Relaxed point defects in BaBe2N2 (I4/mcm)

Each is one defect in a periodic cell, named by the atoms that it adds and removes. Nearby atoms may have rearranged, and its site needn't be the most stable one. Unless it was free, the lattice is the bulk crystal's, which may come from another functional.

One N vacancy (Ba16Be32N31), relaxed in r2SCAN:
79
Lattice="-11.2899 0 0 0 -11.2899 0 5.6449 5.6449 8.4336" pbc="T T T"
Be -7.734 -10.559 0
Be -2.109 -10.577 0
N -9.404 -10.324 0
N -3.753 -10.344 0
N -6.575 -9.407 0
N -0.929 -9.396 0
Be -10.615 -9.299 0
Be -4.909 -9.187 0
Be -6.363 -7.753 0
Be -0.831 -7.792 0
N -4.702 -7.521 0
N -7.539 -6.596 0
N -1.857 -6.582 0
Be -3.544 -6.366 0
Be -9.116 -6.294 0
Be -7.725 -4.902 0
Be -2.091 -4.912 0
N -9.418 -4.717 0
N -3.752 -4.707 0
N -6.582 -3.759 0
N -0.94 -3.752 0
Be -10.576 -3.541 0
Be -4.915 -3.546 0
Be -6.369 -2.093 0
Be -0.719 -2.087 0
N -10.343 -1.88 0
N -4.704 -1.882 0
N -7.53 -0.93 0
N -1.877 -0.931 0
Be -9.188 -0.722 0
Be -3.545 -0.722 0
Ba -2.835 -8.471 2.149
Ba -5.636 -5.645 2.116
Ba -8.467 -2.813 2.116
Ba -2.822 -2.813 2.103
Ba -5.636 0 2.103
Ba -0.003 -0.013 2.149
Ba -8.438 -8.496 2.166
Ba -0.029 -5.615 2.166
Be -4.924 -7.746 4.217
Be 0.723 -7.744 4.21
N -6.586 -7.527 4.209
N -0.942 -7.525 4.231
N -3.764 -6.587 4.217
N 1.882 -6.585 4.186
Be -7.746 -6.367 4.207
Be -2.1 -6.369 4.231
Be -3.547 -4.923 4.202
Be 2.101 -4.923 4.207
N -7.526 -4.704 4.221
N -1.882 -4.704 4.217
N -4.702 -3.764 4.202
N 0.94 -3.763 4.209
Be -6.366 -3.544 4.209
Be -0.722 -3.544 4.217
Be -4.922 -2.099 4.223
Be 0.721 -2.101 4.217
N -6.587 -1.88 4.202
N -0.941 -1.882 4.225
N -3.762 -0.94 4.248
N 1.88 -0.942 4.217
Be -7.745 -0.724 4.202
Be -2.101 -0.722 4.226
Be -3.544 0.721 4.226
Be 2.098 0.722 4.231
N -7.527 0.941 4.217
N -1.881 0.941 4.212
N -4.705 1.882 4.225
N 0.943 1.881 4.231
Be -6.367 2.101 4.217
Be -0.721 2.101 4.224
Ba -5.648 -5.658 6.284
Ba 0.009 -5.645 6.331
Ba -2.793 -2.851 6.268
Ba 2.81 -2.826 6.284
Ba -5.673 0.03 6.268
Ba 0.009 0 6.318
Ba -2.822 2.832 6.318
Ba 2.823 2.832 6.331
